Relaxed crystal structures

CaB2C6 (Amm2), relaxed in r2SCAN:
{"group": "Amm2", "cell": {"a": 4.444, "b": 5.161, "c": 8.982}, "sites": [["Ca", "2a", 0, 0, 0], ["B", "4e", 0.5, 0.2529, 0.0943], ["C", "4e", 0.5, 0.2514, 0.9208], ["C", "2b", 0.5, 0, 0.8383], ["C", "2b", 0.5, 0, 0.3396], ["C", "2b", 0.5, 0, 0.1796], ["C", "2b", 0.5, 0, 0.6803]]}
